Relaxed structures: NbSi

One point defect at a time was put into NbSi: Si vacancy; Nb vacancy; H interstitial. The perfect cell has 32 atoms. Its lattice was held, and the atoms relaxed.

A neutral Si vacancy in NbSi (P213), 32-atom cell, relaxed in r2SCAN:
{"group": "R3", "cell": {"a": 14.266, "c": 8.736}, "sites": [["Nb", "3a", 0, 0, 0.1108], ["Nb", "9b", 0.002, 0.5006, 0.111], ["Nb", "9b", 0.011, 0.6301, 0.6292], ["Nb", "9b", 0.0125, 0.1314, 0.6291], ["Nb", "9b", 0.0388, 0.2142, 0.959], ["Nb", "9b", 0.1831, 0.4686, 0.9655], ["Si", "9b", 0.0512, 0.8529, 0.1973], ["Si", "9b", 0.0518, 0.3505, 0.2006], ["Si", "9b", 0.1342, 0.1134, 0.8655], ["Si", "9b", 0.1485, 0.7011, 0.2011], ["Si", "9b", 0.1682, 0.3373, 0.737]]}

A neutral Si vacancy in NbSi (P213), 32-atom cell, relaxed in PBEsol:
{"group": "R3", "cell": {"a": 14.174, "c": 8.68}, "sites": [["Nb", "3a", 0, 0, 0.1117], ["Nb", "9b", 0.002, 0.5006, 0.1107], ["Nb", "9b", 0.0116, 0.6302, 0.6291], ["Nb", "9b", 0.0131, 0.1312, 0.6285], ["Nb", "9b", 0.0383, 0.2145, 0.9593], ["Nb", "9b", 0.1841, 0.4699, 0.9664], ["Si", "9b", 0.0514, 0.8521, 0.1961], ["Si", "9b", 0.0518, 0.3503, 0.2005], ["Si", "9b", 0.1336, 0.1131, 0.8655], ["Si", "9b", 0.1481, 0.7013, 0.2018], ["Si", "9b", 0.1684, 0.3375, 0.7372]]}

A neutral Nb vacancy in NbSi (P213), 32-atom cell, relaxed in r2SCAN:
{"group": "R3", "cell": {"a": 14.266, "c": 8.736}, "sites": [["Nb", "9b", 0.0065, 0.1245, 0.6189], ["Nb", "9b", 0.0174, 0.6327, 0.635], ["Nb", "9b", 0.0312, 0.2102, 0.97], ["Nb", "9b", 0.1678, 0.8304, 0.4461], ["Nb", "9b", 0.1723, 0.4558, 0.9629], ["Si", "3a", 0, 0, 0.3657], ["Si", "9b", 0.0137, 0.5045, 0.4066], ["Si", "9b", 0.0516, 0.8593, 0.2145], ["Si", "9b", 0.0519, 0.3553, 0.2027], ["Si", "9b", 0.1261, 0.1143, 0.8507], ["Si", "9b", 0.1429, 0.696, 0.2008]]}

A neutral Nb vacancy in NbSi (P213), 32-atom cell, relaxed in PBEsol:
{"group": "R3", "cell": {"a": 14.174, "c": 8.68}, "sites": [["Nb", "9b", 0.0092, 0.6296, 0.633], ["Nb", "9b", 0.0093, 0.1252, 0.6304], ["Nb", "9b", 0.0349, 0.2167, 0.9663], ["Nb", "9b", 0.1658, 0.8317, 0.442], ["Nb", "9b", 0.1716, 0.46, 0.9622], ["Si", "3a", 0, 0, 0.3772], ["Si", "9b", 0.0034, 0.503, 0.4038], ["Si", "9b", 0.0455, 0.859, 0.1989], ["Si", "9b", 0.055, 0.3576, 0.2018], ["Si", "9b", 0.1325, 0.1169, 0.8667], ["Si", "9b", 0.1478, 0.6978, 0.1992]]}

A neutral H interstitial in NbSi (P213), 32-atom cell, relaxed in r2SCAN:
{"group": "R3", "cell": {"a": 14.266, "c": 8.736}, "sites": [["H", "3a", 0, 0, 0.7202], ["Nb", "3a", 0, 0, 0.1053], ["Nb", "9b", 0.0015, 0.5003, 0.1111], ["Nb", "9b", 0.0071, 0.6286, 0.6314], ["Nb", "9b", 0.0092, 0.1293, 0.631], ["Nb", "9b", 0.0365, 0.2128, 0.9632], ["Nb", "9b", 0.1766, 0.4628, 0.9638], ["Si", "3a", 0, 0, 0.3989], ["Si", "9b", 0.0003, 0.5011, 0.4036], ["Si", "9b", 0.051, 0.3514, 0.1991], ["Si", "9b", 0.0519, 0.8529, 0.1978], ["Si", "9b", 0.1419, 0.1217, 0.8724], ["Si", "9b", 0.1482, 0.699, 0.2014]]}

A neutral H interstitial in NbSi (P213), 32-atom cell, relaxed in PBEsol:
{"group": "R3", "cell": {"a": 14.174, "c": 8.68}, "sites": [["H", "3a", 0, 0, 0.7237], ["Nb", "3a", 0, 0, 0.1049], ["Nb", "9b", 0.0015, 0.5003, 0.1104], ["Nb", "9b", 0.0077, 0.6289, 0.6316], ["Nb", "9b", 0.0096, 0.1297, 0.6313], ["Nb", "9b", 0.0363, 0.2131, 0.9633], ["Nb", "9b", 0.1771, 0.4631, 0.9639], ["Si", "3a", 0, 0, 0.3992], ["Si", "9b", 0.0003, 0.501, 0.4034], ["Si", "9b", 0.051, 0.3513, 0.199], ["Si", "9b", 0.0518, 0.8528, 0.1979], ["Si", "9b", 0.1414, 0.1214, 0.8717], ["Si", "9b", 0.1483, 0.6991, 0.2012]]}
